Relaxed structures from a DFT study of Co(tmeda)Cl2 adsorbed on Co/Si-terminated CoSi(100) precovered with 14.1 Si per nm²

They can include metastable forms and reference structures, such as a clean host or a free molecule. Learned potentials proposed many of the starting structures, and made any amorphous part.

A slab (C6Cl2Co65H16N2Si86), relaxed in rev-vdW-DF2 with the first 64 atoms held:
177
Lattice="12.4992 0 0 0 12.4992 0 0 0 27.5" pbc="T T F"
Co 0 2.219 6
Co 6.25 2.219 6
Co 3.125 5.344 6
Co 9.374 5.344 6
Co 0 8.469 6
Co 6.25 8.469 6
Co 3.125 11.594 6
Co 9.374 11.594 6
Si 0.983 0 6.055
Si 7.232 0 6.055
Si 4.107 3.125 6.055
Si 10.357 3.125 6.055
Si 0.983 6.25 6.055
Si 7.232 6.25 6.055
Si 4.107 9.374 6.055
Si 10.357 9.374 6.055
Si 4.687 0.58 6.874
Si 10.937 0.58 6.874
Co 2.468 1.562 6.929
Co 8.718 1.562 6.929
Si 1.562 3.704 6.874
Si 7.812 3.704 6.874
Co 5.593 4.687 6.929
Co 11.842 4.687 6.929
Si 4.687 6.829 6.874
Si 10.937 6.829 6.874
Co 2.468 7.812 6.929
Co 8.718 7.812 6.929
Si 1.562 9.954 6.874
Si 7.812 9.954 6.874
Co 5.593 10.937 6.929
Co 11.842 10.937 6.929
Co 4.687 2.468 8.21
Co 10.937 2.468 8.21
Co 1.562 5.593 8.21
Co 7.812 5.593 8.21
Co 4.687 8.718 8.21
Co 10.937 8.718 8.21
Co 1.562 11.842 8.21
Co 7.812 11.842 8.21
Si 0.58 1.562 8.264
Si 6.829 1.562 8.264
Si 3.704 4.687 8.264
Si 9.954 4.687 8.264
Si 0.58 7.812 8.264
Si 6.829 7.812 8.264
Si 3.704 10.937 8.264
Si 9.954 10.937 8.264
Co 5.344 0 9.138
Co 11.594 0 9.138
Si 3.125 0.983 9.084
Si 9.374 0.983 9.084
Co 2.219 3.125 9.138
Co 8.469 3.125 9.138
Si 0 4.107 9.084
Si 6.25 4.107 9.084
Co 5.344 6.25 9.138
Co 11.594 6.25 9.138
Si 3.125 7.232 9.084
Si 9.374 7.232 9.084
Co 2.219 9.374 9.138
Co 8.469 9.374 9.138
Si 0 10.357 9.084
Si 6.25 10.357 9.084
Co 0.017 2.221 10.426
Co 6.251 2.219 10.408
Co 3.092 5.323 10.421
Co 9.394 5.35 10.439
Co 0.018 8.472 10.43
Co 6.256 8.467 10.397
Co 3.119 11.585 10.431
Co 9.381 11.595 10.439
Si 4.101 3.113 10.466
Si 10.376 3.153 10.482
Si 0.961 6.241 10.523
Si 7.25 6.253 10.488
Si 4.103 9.391 10.464
Si 10.363 9.392 10.494
Si 0.973 12.49 10.5
Si 7.244 12.49 10.49
Si 4.682 6.792 11.241
Si 4.691 0.579 11.264
Si 10.947 0.576 11.305
Co 2.457 1.548 11.343
Co 8.729 1.578 11.313
Si 1.548 3.699 11.319
Si 7.834 3.751 11.257
Co 5.611 4.681 11.309
Si 10.949 6.823 11.318
Co 8.718 7.821 11.325
Si 1.589 9.933 11.311
Si 7.803 9.986 11.281
Co 5.593 10.938 11.343
Co 11.851 4.702 11.415
Co 2.441 7.803 11.37
Co 11.832 10.954 11.399
Co 4.675 8.615 12.512
Co 4.7 2.446 12.613
Co 10.959 2.459 12.594
Si 3.679 4.66 12.637
Co 10.977 8.694 12.608
Si 6.84 1.597 12.657
Co 7.864 5.642 12.722
Si 6.814 7.847 12.698
Co 1.549 11.76 12.682
Co 7.845 11.883 12.721
Si 0.582 1.602 12.765
Co 1.537 5.545 12.762
Si 0.609 7.829 12.799
Si 3.732 10.925 12.795
Si 10 4.692 12.864
Si 9.984 10.953 12.866
Si 3.111 0.819 13.423
Co 8.414 3.127 13.447
Si 6.308 3.994 13.408
Co 5.359 0.044 13.5
Si 9.373 1.006 13.47
Co 5.345 6.152 13.52
Si 3.182 7.081 13.478
Si 9.376 7.276 13.488
Co 8.386 9.398 13.465
Si 0.018 10.218 13.52
Si 6.229 10.295 13.525
Co 2.299 3.04 13.581
Co 11.57 0.053 13.736
Si 12.458 3.925 13.683
Co 11.571 6.254 13.738
Co 2.408 9.281 13.747
Si 4.561 9.252 14.842
Si 4.377 4.073 14.948
Si 1.096 12.358 14.92
Si 7.062 0.142 15.016
Si 1.069 6.187 14.989
Si 4.804 1.598 15.053
Si 7.086 6.339 15.061
Si 8.434 4.399 15.288
Si 8.385 10.694 15.29
Si 10.847 1.331 15.562
Si 8.508 1.996 15.609
Si 1.698 3.906 15.621
Si 4.751 6.926 15.635
Si 10.701 7.445 15.64
Si 8.422 8.261 15.598
Si 2.462 1.658 15.695
Si 10.68 5.132 15.652
Si 11.783 9.54 15.715
Si 10.578 11.511 15.715
Si 2.489 7.865 15.829
Si 1.525 10.159 15.779
Si 11.994 3.307 16.252
Cl 4.239 10.491 16.853
Co 2.462 9.289 17.615
H 2.607 0.055 18.142
H 5.237 7.417 18.18
Cl 0.641 8.105 18.201
H 0.384 11.781 18.169
H 5.587 9.116 18.591
H 3.194 6.377 18.887
C 5.142 8.186 18.961
H 12.417 10.335 19.108
N 1.987 10.793 19.133
C 0.569 11.215 19.093
H 3.87 11.809 19.141
C 2.799 12.029 19.088
N 3.713 8.384 19.281
C 3.18 7.08 19.73
H 2.52 0.193 19.928
H 5.694 7.845 19.858
H 0.342 11.867 19.959
H 2.145 7.182 20.068
H 4.39 10.139 20.209
C 3.605 9.387 20.369
C 2.242 10.052 20.393
H 1.448 9.298 20.493
H 3.807 6.681 20.551
H 3.81 8.914 21.349
H 2.174 10.741 21.259

A slab (C6Cl2Co65H16N2Si86), relaxed in rev-vdW-DF2 with the first 64 atoms held:
177
Lattice="12.4992 0 0 0 12.4992 0 0 0 27.5" pbc="T T F"
Co 0 2.219 6
Co 6.25 2.219 6
Co 3.125 5.344 6
Co 9.374 5.344 6
Co 0 8.469 6
Co 6.25 8.469 6
Co 3.125 11.594 6
Co 9.374 11.594 6
Si 0.983 0 6.055
Si 7.232 0 6.055
Si 4.107 3.125 6.055
Si 10.357 3.125 6.055
Si 0.983 6.25 6.055
Si 7.232 6.25 6.055
Si 4.107 9.374 6.055
Si 10.357 9.374 6.055
Si 4.687 0.58 6.874
Si 10.937 0.58 6.874
Co 2.468 1.562 6.929
Co 8.718 1.562 6.929
Si 1.562 3.704 6.874
Si 7.812 3.704 6.874
Co 5.593 4.687 6.929
Co 11.842 4.687 6.929
Si 4.687 6.829 6.874
Si 10.937 6.829 6.874
Co 2.468 7.812 6.929
Co 8.718 7.812 6.929
Si 1.562 9.954 6.874
Si 7.812 9.954 6.874
Co 5.593 10.937 6.929
Co 11.842 10.937 6.929
Co 4.687 2.468 8.21
Co 10.937 2.468 8.21
Co 1.562 5.593 8.21
Co 7.812 5.593 8.21
Co 4.687 8.718 8.21
Co 10.937 8.718 8.21
Co 1.562 11.842 8.21
Co 7.812 11.842 8.21
Si 0.58 1.562 8.264
Si 6.829 1.562 8.264
Si 3.704 4.687 8.264
Si 9.954 4.687 8.264
Si 0.58 7.812 8.264
Si 6.829 7.812 8.264
Si 3.704 10.937 8.264
Si 9.954 10.937 8.264
Co 5.344 0 9.138
Co 11.594 0 9.138
Si 3.125 0.983 9.084
Si 9.374 0.983 9.084
Co 2.219 3.125 9.138
Co 8.469 3.125 9.138
Si 0 4.107 9.084
Si 6.25 4.107 9.084
Co 5.344 6.25 9.138
Co 11.594 6.25 9.138
Si 3.125 7.232 9.084
Si 9.374 7.232 9.084
Co 2.219 9.374 9.138
Co 8.469 9.374 9.138
Si 0 10.357 9.084
Si 6.25 10.357 9.084
Co 6.254 2.209 10.434
Co 12.486 2.205 10.441
Co 3.116 5.333 10.423
Co 9.383 5.329 10.443
Co 0.031 8.471 10.416
Co 6.248 8.46 10.418
Co 3.115 11.59 10.445
Co 9.39 11.599 10.442
Si 7.247 0.006 10.497
Si 4.109 3.116 10.468
Si 10.355 3.131 10.498
Si 7.249 6.237 10.482
Si 0.973 6.252 10.478
Si 4.109 9.379 10.477
Si 10.376 9.396 10.467
Si 0.963 12.488 10.505
Si 7.819 9.98 11.246
Si 4.693 0.583 11.279
Si 10.939 0.581 11.328
Co 2.46 1.561 11.333
Si 1.54 3.697 11.281
Si 7.821 3.733 11.278
Co 5.596 4.694 11.334
Si 4.691 6.822 11.264
Si 10.954 6.812 11.287
Co 2.474 7.823 11.332
Co 8.734 7.803 11.301
Si 1.565 9.956 11.305
Co 8.735 1.574 11.358
Co 11.834 4.681 11.386
Co 5.592 10.959 11.353
Co 11.846 10.955 11.407
Co 4.688 2.408 12.635
Si 3.676 4.675 12.638
Co 1.536 5.564 12.634
Co 4.713 8.628 12.633
Co 10.972 8.691 12.552
Si 6.823 1.543 12.739
Si 0.582 1.583 12.731
Co 10.943 2.437 12.723
Co 7.856 5.632 12.728
Si 6.838 7.787 12.675
Si 0.594 7.867 12.732
Si 3.701 10.959 12.688
Co 1.517 11.787 12.719
Co 7.823 11.842 12.704
Si 9.993 4.694 12.839
Si 9.984 10.928 12.785
Si 3.063 0.863 13.442
Si 6.281 3.991 13.418
Si 3.079 7.097 13.425
Co 8.427 9.316 13.384
Si 6.304 10.221 13.437
Si 9.291 0.938 13.544
Co 8.383 3.135 13.488
Si 9.425 7.232 13.464
Co 2.213 3.096 13.561
Si 12.481 4.007 13.59
Co 2.334 9.332 13.598
Si 12.493 10.164 13.641
Co 5.313 6.173 13.729
Co 11.619 6.264 13.682
Co 5.365 0.006 13.815
Co 11.565 0.08 13.841
Si 1.126 6.257 14.884
Si 4.148 4.182 14.967
Si 7.21 6.329 15.013
Si 4.737 8.037 15.003
Si 4.357 10.509 15.034
Si 1.087 12.445 14.953
Si 4.72 1.8 15.096
Si 11.139 1.983 15.061
Si 8.494 10.529 15.197
Si 7.234 12.484 15.216
Si 8.628 4.481 15.291
Si 1.692 4.05 15.635
Si 10.888 7.497 15.614
Si 8.574 8.193 15.598
Si 10.641 11.403 15.563
Si 2.412 1.764 15.683
Si 8.832 2.143 15.675
Si 10.878 5.18 15.68
Si 1.761 10.236 15.663
Si 2.46 7.995 15.756
Si 11.991 9.581 16.033
Si 12.13 3.421 16.693
Cl 6.016 2.244 17
Co 7.786 0.954 17.231
Cl 9.848 12.364 17.526
H 6.691 10.328 17.564
H 4.93 11.931 17.648
H 8.804 4.023 18.316
H 8.196 10.557 18.491
C 7.108 10.689 18.513
C 5.288 12.209 18.65
H 7.066 3.817 18.657
N 6.766 12.117 18.687
H 4.947 0.727 18.863
H 10.396 2.359 18.969
C 8.076 3.614 19.031
N 8.3 2.162 19.172
H 6.681 10.087 19.339
H 4.85 11.514 19.391
C 9.667 1.999 19.708
H 9.888 0.949 19.923
H 6.326 2.013 19.863
C 7.267 0.073 20.007
H 8.211 4.122 20.006
C 7.31 1.587 20.108
H 8.276 12.155 20.14
H 9.776 2.587 20.64
H 6.633 12.157 20.817
H 7.545 1.885 21.151

A slab (C6Cl2Co65H16N2Si86), relaxed in rev-vdW-DF2 with the first 64 atoms held:
177
Lattice="12.4992 0 0 0 12.4992 0 0 0 27.5" pbc="T T F"
Co 0 2.219 6
Co 6.25 2.219 6
Co 3.125 5.344 6
Co 9.374 5.344 6
Co 0 8.469 6
Co 6.25 8.469 6
Co 3.125 11.594 6
Co 9.374 11.594 6
Si 0.983 0 6.055
Si 7.232 0 6.055
Si 4.107 3.125 6.055
Si 10.357 3.125 6.055
Si 0.983 6.25 6.055
Si 7.232 6.25 6.055
Si 4.107 9.374 6.055
Si 10.357 9.374 6.055
Si 4.687 0.58 6.874
Si 10.937 0.58 6.874
Co 2.468 1.562 6.929
Co 8.718 1.562 6.929
Si 1.562 3.704 6.874
Si 7.812 3.704 6.874
Co 5.593 4.687 6.929
Co 11.842 4.687 6.929
Si 4.687 6.829 6.874
Si 10.937 6.829 6.874
Co 2.468 7.812 6.929
Co 8.718 7.812 6.929
Si 1.562 9.954 6.874
Si 7.812 9.954 6.874
Co 5.593 10.937 6.929
Co 11.842 10.937 6.929
Co 4.687 2.468 8.21
Co 10.937 2.468 8.21
Co 1.562 5.593 8.21
Co 7.812 5.593 8.21
Co 4.687 8.718 8.21
Co 10.937 8.718 8.21
Co 1.562 11.842 8.21
Co 7.812 11.842 8.21
Si 0.58 1.562 8.264
Si 6.829 1.562 8.264
Si 3.704 4.687 8.264
Si 9.954 4.687 8.264
Si 0.58 7.812 8.264
Si 6.829 7.812 8.264
Si 3.704 10.937 8.264
Si 9.954 10.937 8.264
Co 5.344 0 9.138
Co 11.594 0 9.138
Si 3.125 0.983 9.084
Si 9.374 0.983 9.084
Co 2.219 3.125 9.138
Co 8.469 3.125 9.138
Si 0 4.107 9.084
Si 6.25 4.107 9.084
Co 5.344 6.25 9.138
Co 11.594 6.25 9.138
Si 3.125 7.232 9.084
Si 9.374 7.232 9.084
Co 2.219 9.374 9.138
Co 8.469 9.374 9.138
Si 0 10.357 9.084
Si 6.25 10.357 9.084
Co 0.025 2.225 10.423
Co 6.245 2.21 10.417
Co 3.123 5.329 10.442
Co 9.376 5.344 10.441
Co 0.017 8.464 10.415
Co 6.253 8.473 10.414
Co 3.104 11.577 10.417
Co 9.388 11.602 10.44
Si 0.963 0 10.508
Si 7.246 0.004 10.493
Si 4.101 3.122 10.509
Si 10.364 3.152 10.465
Si 0.975 6.23 10.5
Si 7.242 6.237 10.497
Si 4.104 9.362 10.46
Si 10.373 9.404 10.473
Si 4.684 0.551 11.251
Si 10.951 0.574 11.301
Co 8.713 1.586 11.321
Si 1.584 3.687 11.318
Si 7.794 3.742 11.285
Si 4.699 6.819 11.269
Si 10.941 6.826 11.296
Co 2.467 7.79 11.336
Co 8.723 7.83 11.313
Si 1.546 9.936 11.294
Si 7.838 10.009 11.261
Co 5.605 10.945 11.324
Co 2.459 1.552 11.377
Co 5.593 4.67 11.369
Co 11.836 4.704 11.383
Co 11.839 10.954 11.405
Co 10.953 2.465 12.549
Co 4.704 2.294 12.64
Co 4.706 8.697 12.604
Co 10.959 8.71 12.566
Si 3.662 10.92 12.603
Si 6.826 1.576 12.72
Co 1.523 5.509 12.69
Si 6.85 7.845 12.667
Si 0.576 7.85 12.729
Co 1.515 11.768 12.695
Co 7.848 11.913 12.736
Si 0.588 1.619 12.767
Si 3.733 4.709 12.803
Si 9.988 4.704 12.83
Co 7.858 5.64 12.754
Si 10.011 10.952 12.867
Si 3.102 7.076 13.426
Si 6.325 10.225 13.393
Si 3.136 0.803 13.494
Si 9.403 1.034 13.471
Co 8.399 3.147 13.464
Co 5.368 6.308 13.537
Si 9.389 7.275 13.475
Co 8.43 9.393 13.453
Si 6.231 4.044 13.562
Si 12.408 3.966 13.605
Co 2.301 9.29 13.551
Co 11.585 0.054 13.719
Co 2.389 3.085 13.688
Co 11.557 6.308 13.706
Si 12.482 10.153 13.656
Co 5.263 12.283 13.833
Si 4.512 3.016 14.88
Si 1.034 6.23 14.89
Si 4.274 10.259 14.865
Si 1.083 12.371 14.912
Si 7.297 0.091 14.999
Si 7.096 6.417 15.038
Si 4.802 7.862 15.073
Si 8.461 4.49 15.235
Si 8.564 10.644 15.315
Si 10.85 1.287 15.616
Si 2.323 1.691 15.624
Si 8.573 2.051 15.587
Si 1.606 4.063 15.585
Si 10.867 7.584 15.595
Si 8.546 8.267 15.62
Si 1.848 10.183 15.638
Si 10.66 5.275 15.692
Si 2.463 7.909 15.711
Si 10.766 11.465 15.695
Si 4.936 0.425 15.971
Si 11.952 3.367 16.053
Si 12.079 9.593 16.103
Co 4.039 2.139 16.972
H 6.623 4.138 17.329
Cl 3.027 4.483 17.271
Cl 5.459 11.39 17.525
H 7.283 1.875 17.746
H 1.61 0.005 17.893
H 5.268 4.865 18.229
H 1.046 2.296 18.293
C 6.07 4.123 18.277
H 3.202 11.847 18.379
N 5.519 2.766 18.495
C 2.397 0.033 18.659
C 6.681 1.863 18.665
N 2.914 1.417 18.775
H 6.362 0.835 18.853
C 1.75 2.262 19.135
H 6.765 4.388 19.097
H 2.055 3.285 19.367
H 7.312 2.219 19.502
H 1.957 12.212 19.623
H 4.569 0.598 19.768
C 4.731 2.754 19.754
H 4.072 3.634 19.75
C 3.92 1.48 19.862
H 1.239 1.825 20.013
H 5.41 2.852 20.623
H 3.421 1.423 20.849

A slab (Co64Si86), relaxed in rev-vdW-DF2 with the first 64 atoms held:
150
Lattice="12.4992 0 0 0 12.4992 0 0 0 27.5" pbc="T T F"
Co 0 2.219 6
Co 6.25 2.219 6
Co 3.125 5.344 6
Co 9.374 5.344 6
Co 0 8.469 6
Co 6.25 8.469 6
Co 3.125 11.594 6
Co 9.374 11.594 6
Si 0.983 0 6.055
Si 7.232 0 6.055
Si 4.107 3.125 6.055
Si 10.357 3.125 6.055
Si 0.983 6.25 6.055
Si 7.232 6.25 6.055
Si 4.107 9.374 6.055
Si 10.357 9.374 6.055
Si 4.687 0.58 6.874
Si 10.937 0.58 6.874
Co 2.468 1.562 6.929
Co 8.718 1.562 6.929
Si 1.562 3.704 6.874
Si 7.812 3.704 6.874
Co 5.593 4.687 6.929
Co 11.842 4.687 6.929
Si 4.687 6.829 6.874
Si 10.937 6.829 6.874
Co 2.468 7.812 6.929
Co 8.718 7.812 6.929
Si 1.562 9.954 6.874
Si 7.812 9.954 6.874
Co 5.593 10.937 6.929
Co 11.842 10.937 6.929
Co 4.687 2.468 8.21
Co 10.937 2.468 8.21
Co 1.562 5.593 8.21
Co 7.812 5.593 8.21
Co 4.687 8.718 8.21
Co 10.937 8.718 8.21
Co 1.562 11.842 8.21
Co 7.812 11.842 8.21
Si 0.58 1.562 8.264
Si 6.829 1.562 8.264
Si 3.704 4.687 8.264
Si 9.954 4.687 8.264
Si 0.58 7.812 8.264
Si 6.829 7.812 8.264
Si 3.704 10.937 8.264
Si 9.954 10.937 8.264
Co 5.344 0 9.138
Co 11.594 0 9.138
Si 3.125 0.983 9.084
Si 9.374 0.983 9.084
Co 2.219 3.125 9.138
Co 8.469 3.125 9.138
Si 0 4.107 9.084
Si 6.25 4.107 9.084
Co 5.344 6.25 9.138
Co 11.594 6.25 9.138
Si 3.125 7.232 9.084
Si 9.374 7.232 9.084
Co 2.219 9.374 9.138
Co 8.469 9.374 9.138
Si 0 10.357 9.084
Si 6.25 10.357 9.084
Co -0.001 2.208 10.44
Co 6.248 2.213 10.425
Co 3.112 5.335 10.429
Co 9.385 5.335 10.443
Co 0.028 8.46 10.415
Co 6.25 8.46 10.425
Co 3.109 11.585 10.434
Co 9.389 11.597 10.447
Si 7.247 0.002 10.482
Si 4.104 3.12 10.466
Si 10.365 3.136 10.494
Si 0.968 6.242 10.492
Si 7.252 6.247 10.489
Si 4.105 9.368 10.472
Si 10.376 9.391 10.468
Si 0.963 12.484 10.505
Si 4.688 0.575 11.273
Si 10.951 0.577 11.319
Co 2.464 1.559 11.337
Co 8.738 1.587 11.329
Si 1.546 3.696 11.293
Si 7.824 3.75 11.274
Co 5.601 4.697 11.328
Si 4.693 6.822 11.27
Si 10.948 6.806 11.298
Co 2.471 7.809 11.337
Co 8.728 7.825 11.323
Si 1.555 9.946 11.3
Si 7.825 9.983 11.265
Co 5.595 10.944 11.325
Co 11.838 4.678 11.401
Co 11.842 10.942 11.398
Co 4.682 2.412 12.631
Si 3.682 4.676 12.643
Co 4.708 8.639 12.638
Co 10.965 8.681 12.557
Si 0.597 1.595 12.74
Si 6.817 1.575 12.672
Co 10.96 2.439 12.708
Co 1.528 5.545 12.676
Co 7.858 5.648 12.741
Si 0.581 7.846 12.743
Si 6.844 7.814 12.69
Si 3.687 10.935 12.652
Co 1.518 11.78 12.716
Co 7.82 11.867 12.701
Si 9.991 10.928 12.81
Si 9.99 4.696 12.85
Si 3.07 0.843 13.441
Si 6.284 3.99 13.418
Si 3.078 7.088 13.436
Si 6.288 10.236 13.423
Si 9.297 0.957 13.467
Co 8.389 3.129 13.482
Si 9.405 7.265 13.494
Co 8.41 9.38 13.481
Co 2.265 3.074 13.581
Si 12.468 3.983 13.636
Co 2.315 9.313 13.579
Si 12.479 10.159 13.632
Co 5.319 6.177 13.697
Co 11.591 6.257 13.72
Co 5.327 12.471 13.682
Co 11.58 0.077 13.781
Si 1.111 6.226 14.922
Si 1.087 12.44 14.948
Si 7.234 0.14 14.993
Si 4.748 1.758 15.029
Si 4.254 4.209 14.994
Si 7.209 6.343 15.01
Si 4.763 7.989 15.026
Si 4.343 10.454 14.985
Si 10.982 1.871 15.076
Si 8.508 4.397 15.338
Si 8.414 10.615 15.371
Si 10.671 11.322 15.428
Si 1.635 3.97 15.625
Si 8.541 8.23 15.635
Si 1.726 10.207 15.631
Si 2.439 1.733 15.715
Si 8.615 2.001 15.695
Si 10.768 5.15 15.686
Si 10.844 7.473 15.659
Si 2.468 7.976 15.743
Si 11.974 9.552 16.09
Si 12.026 3.371 16.611
